Relaxed surfaces of CdHgSi2P4 (I-4)

Miller indices refer to the conventional cell with roughly a = 5.7 Å, c = 10.4 Å. A slab's termination, or an adsorbate's site, needn't be the most stable one. Unless it was free, the lattice is the bulk crystal's, which may come from another functional.

A (110) slab (3 Cd, 3 Hg, 12 P and 6 Si atoms), relaxed in r2SCAN+rVV10 with the first 8 atoms held:
24
Lattice="6.598 0 0 -1.7469 6.3626 0 0 0 24.7396" pbc="T T F"
P 3.358 2.243 11.19
Si 3.299 0 11.368
Hg -0.873 3.181 11.368
P -0.596 5.712 11.546
P 2.704 5.708 13.188
Si 0 0 13.369
Cd 2.426 3.181 13.369
P 0.063 2.244 13.549
P -0.901 5.471 6.863
P 3.484 2.716 7.422
Hg 2.931 0.215 7.673
Si 5.518 3.572 7.837
P 0.289 2.463 9.172
Si 2.431 3.192 9.349
Cd -1.72 6.265 9.258
P 2.493 5.429 9.565
P -0.799 5.424 15.169
Si 5.716 3.182 15.392
Hg 1.619 6.24 15.491
P 3.569 2.465 15.577
Si 2.203 3.615 16.898
Cd 6.309 0.195 17.072
P 0.184 2.733 17.31
P 2.411 5.51 17.885

A (100) slab (8 Cd, 8 Hg, 32 P and 16 Si atoms), relaxed in r2SCAN+rVV10:
64
Lattice="10.4938 0 0 0 11.3151 0 0 0 25.6988" pbc="T T F"
P 9.307 1.96 6.646
P 3.049 7.559 6.953
P 1.181 4.491 7.191
P 1.612 9.287 7.217
Hg 8.816 0.152 8.082
Si 0.115 2.804 8.156
Si 2.247 5.946 8.388
Cd 4.762 8.139 8.641
Si 2.104 10.661 9.076
Si 0.594 8.882 9.229
Cd 5.363 2.964 9.272
P 1.263 1.389 9.587
Hg 7.92 5.494 9.556
P 3.864 4.788 9.819
P 9.038 9.662 9.753
P 9.363 3.681 10.053
P 1.386 7.049 10.129
P 4.027 10.091 10.087
P 6.757 1.195 10.192
P 6.407 7.193 10.332
Hg 2.661 2.842 11.118
Cd 10.359 0.041 11.318
Si 7.833 8.658 11.373
Si 5.276 0.053 11.451
Si 7.871 2.706 11.489
Cd 10.469 5.507 11.494
Si 5.18 5.602 11.497
Hg 2.873 8.469 11.72
P 6.534 4.166 12.625
P 9.249 7.473 12.636
P 6.622 10.028 12.649
P 3.9 1.267 12.742
P 9.147 1.562 12.957
P 1.375 4.116 13.05
P 4.002 6.67 13.063
P 1.287 9.978 13.073
Hg 8.12 5.675 13.979
Si 2.624 0.123 14.21
Si 0.029 2.775 14.248
Si 10.427 8.542 14.202
Cd 5.222 8.637 14.205
Si 2.586 5.485 14.326
Cd 5.112 2.788 14.381
Hg 7.908 11.302 14.581
P 1.16 6.951 15.367
P 1.511 1.634 15.506
P 9.274 4.053 15.612
P 6.633 7.094 15.57
P 4.116 10.463 15.646
P 3.791 4.482 15.946
P 9.111 9.355 15.879
P 6.51 1.44 16.112
Hg 2.673 8.65 16.143
Cd 0.116 11.18 16.427
Si 5.841 5.262 16.47
Si 7.351 3.482 16.623
Cd 10.009 6.005 17.058
Si 7.494 8.198 17.311
Si 5.361 0.025 17.543
Hg 3.57 2.676 17.617
P 6.859 4.857 18.482
P 6.428 9.653 18.508
P 8.296 6.585 18.746
P 4.061 0.869 19.052

A (102) slab (6 Cd, 6 Hg, 24 P and 12 Si atoms), relaxed in r2SCAN+rVV10 with the first 16 atoms held:
48
Lattice="5.6575 0 0 0 15.4321 0 0 0 24.3424" pbc="T T F"
P 4.245 13.398 11.037
P 4.497 1.638 11.213
Si 0 3.568 11.21
Hg 0 7.426 11.21
P 3.99 9.357 11.21
Cd 0 11.284 11.21
Si 0 15.142 11.21
P 4.241 5.31 11.382
P 1.416 3.608 12.961
Cd 2.829 1.494 13.134
Si 2.829 5.352 13.134
P 1.668 7.28 13.136
Si 2.829 9.21 13.134
Hg 2.829 13.068 13.134
P 1.161 14.999 13.134
P 1.413 10.952 13.305
P 4.111 2.227 6.899
P 4.455 5.776 7.14
P 3.738 13.455 7.149
P 4.132 9.359 7.454
Cd 5.184 0.037 7.657
Si 5.21 3.81 7.813
Hg 5.352 11.696 7.785
Si 5.317 7.613 8.011
P 1.507 7.708 9.143
Hg 2.904 1.691 9.165
Cd 2.858 5.574 9.216
Si 2.885 13.362 9.187
P 1.178 3.671 9.312
Si 2.845 9.535 9.27
P 1.67 11.432 9.282
P 1.395 15.086 9.401
P 4.243 9.256 14.921
P 4.005 5.24 15.04
Hg 0.004 3.318 15.08
P 4.486 12.911 15.085
Si 5.654 14.81 15.065
P 4.304 1.205 15.215
Cd 0.069 7.191 15.195
Si 0.058 10.992 15.155
Si 2.476 1.316 16.378
Si 2.379 5.109 16.541
Hg 2.354 8.904 16.65
Cd 2.474 12.746 16.593
P 1.259 15.014 16.909
P 1.579 3.152 17.202
P 0.906 10.893 17.186
P 1.336 6.721 17.457

A (101) slab (3 Cd, 3 Hg, 12 P and 6 Si atoms), relaxed in r2SCAN+rVV10 with the first 8 atoms held:
24
Lattice="5.6575 0 0 -2.8288 5.9609 0 0 0 28.4749" pbc="T T F"
P 1.413 0.362 12.17
Si 0 4.618 12.57
P -1.161 2.793 13.195
Si 0 0.967 13.815
P 1.416 5.221 14.214
Cd 2.829 3.276 15.06
P 1.161 1.452 15.682
Hg 0 5.585 16.305
P 1.494 3.176 7.257
P -1.178 5.473 7.993
Si 2.493 1.528 8.233
Si 0.054 3.757 8.793
P 4.371 1.963 9.287
Cd -2.768 5.878 9.934
P 1.169 4.172 10.733
Hg 2.823 2.321 11.285
P -1.422 3.646 17.183
Si -0.005 1.934 17.522
P 4.513 0.111 18.249
Si 2.902 4.276 18.878
P 1.507 2.487 19.156
Cd 2.567 0.301 19.829
Hg -0.247 3.26 20.611
P -2.047 4.796 20.962

A (101) slab (6 Cd, 6 Hg, 24 P and 12 Si atoms), relaxed in r2SCAN+rVV10 with the first 22 atoms held:
48
Lattice="6.598 0 0 -1.7469 10.2224 0 0 0 29.9431" pbc="T T F"
Cd 4.172 1.151 11.548
Cd 0 6.262 11.548
P 3.24 3.44 12.17
P -0.932 8.551 12.17
Hg 0.873 2.717 12.793
Hg 3.299 7.828 12.793
P -0.279 4.831 13.638
P 2.147 9.942 13.638
Si 4.172 4.282 14.038
Si 0 9.393 14.038
P 0.596 1.002 14.663
P 3.021 6.114 14.663
Si 5.046 0.737 15.283
Si 0.873 5.848 15.283
P 4.109 2.744 15.682
P -0.063 7.856 15.682
Cd 1.747 2.302 16.528
Cd 4.172 7.413 16.528
P 0.814 4.591 17.15
P 3.24 9.702 17.15
Hg 5.046 3.868 17.773
Hg 0.873 8.979 17.773
P 1.836 6.375 7.575
Hg -0.44 7.183 8.067
P 2.063 4.28 8.495
P 4.527 8.938 8.527
Si 2.497 8.044 9.15
P 1.362 10.024 9.461
Si 0.239 3.492 9.579
P 5.355 5.066 9.594
Si -0.731 9.741 10.213
Si 3.293 4.766 10.377
P 0.001 1.578 10.621
P 2.383 6.702 10.898
P 1.457 0.865 18.515
P 3.9 6.013 18.652
Si 5.967 0.281 19.046
Si 1.76 5.415 19.024
P 4.753 2.118 19.625
P 0.592 7.249 19.74
Si 2.656 1.54 20.295
Si 4.99 7.064 20.358
P 1.644 3.654 20.606
P 4.266 9.164 20.845
Cd 1.696 9.26 20.964
Cd 5.794 3.838 21.17
Hg 3.081 4.983 22.008
P 5.189 6.03 22.371

A (100) slab (8 Cd, 8 Hg, 32 P and 16 Si atoms), relaxed in r2SCAN+rVV10 with the first 24 atoms held:
64
Lattice="10.4938 0 0 0 11.3151 0 0 0 25.6988" pbc="T T F"
Cd 0 0 11.435
Si 5.247 0 11.435
Hg 2.623 2.829 11.435
Si 7.87 2.829 11.435
Cd 0 5.658 11.435
Si 5.247 5.658 11.435
Hg 2.623 8.486 11.435
Si 7.87 8.486 11.435
P 6.557 4.241 12.596
P 6.557 9.899 12.596
P 9.184 1.668 12.848
P 9.184 7.325 12.848
P 3.937 1.161 12.851
P 3.937 6.819 12.851
P 1.31 4.245 13.103
P 1.31 9.903 13.103
Si 2.623 0 14.264
Hg 7.87 0 14.264
Si 0 2.829 14.264
Cd 5.247 2.829 14.264
Si 2.623 5.658 14.264
Hg 7.87 5.658 14.264
Si 0 8.486 14.264
Cd 5.247 8.486 14.264
P 3.17 2.113 7.106
P 10.044 0.951 7.185
P 1.76 3.847 7.417
P 1.017 10.528 7.467
Hg 7.124 4.566 7.901
Si 2.871 5.831 8.541
Si 2.642 0.405 8.611
Cd 5.032 2.904 8.602
Si 0.206 2.672 8.706
Hg 8.216 0.549 8.762
Cd 4.667 7.839 8.917
Si 0.374 8.983 9.025
P 1.188 7.041 9.612
P 3.997 10.242 9.79
P 9.187 3.945 9.891
P 9.043 9.685 9.978
P 1.357 1.401 10.054
P 3.856 4.585 10.12
P 6.479 1.489 10.229
P 6.684 6.937 10.232
P 1.437 1.55 15.467
P 1.232 6.998 15.47
P 9.103 3.901 15.579
P 6.604 7.085 15.644
P 3.796 10.116 15.72
P 3.94 4.541 15.808
P 9.244 9.559 15.908
P 6.435 1.446 16.087
Si 5.621 10.818 16.674
Cd 9.914 0.647 16.781
Hg 2.969 7.938 16.936
Si 5.453 5.815 16.993
Cd 10.279 5.582 17.096
Si 7.889 8.081 17.088
Si 8.118 2.655 17.158
Hg 1.877 3.92 17.797
P 6.264 9.274 18.232
P 7.007 4.64 18.282
P 4.797 7.535 18.514
P 8.417 6.373 18.593
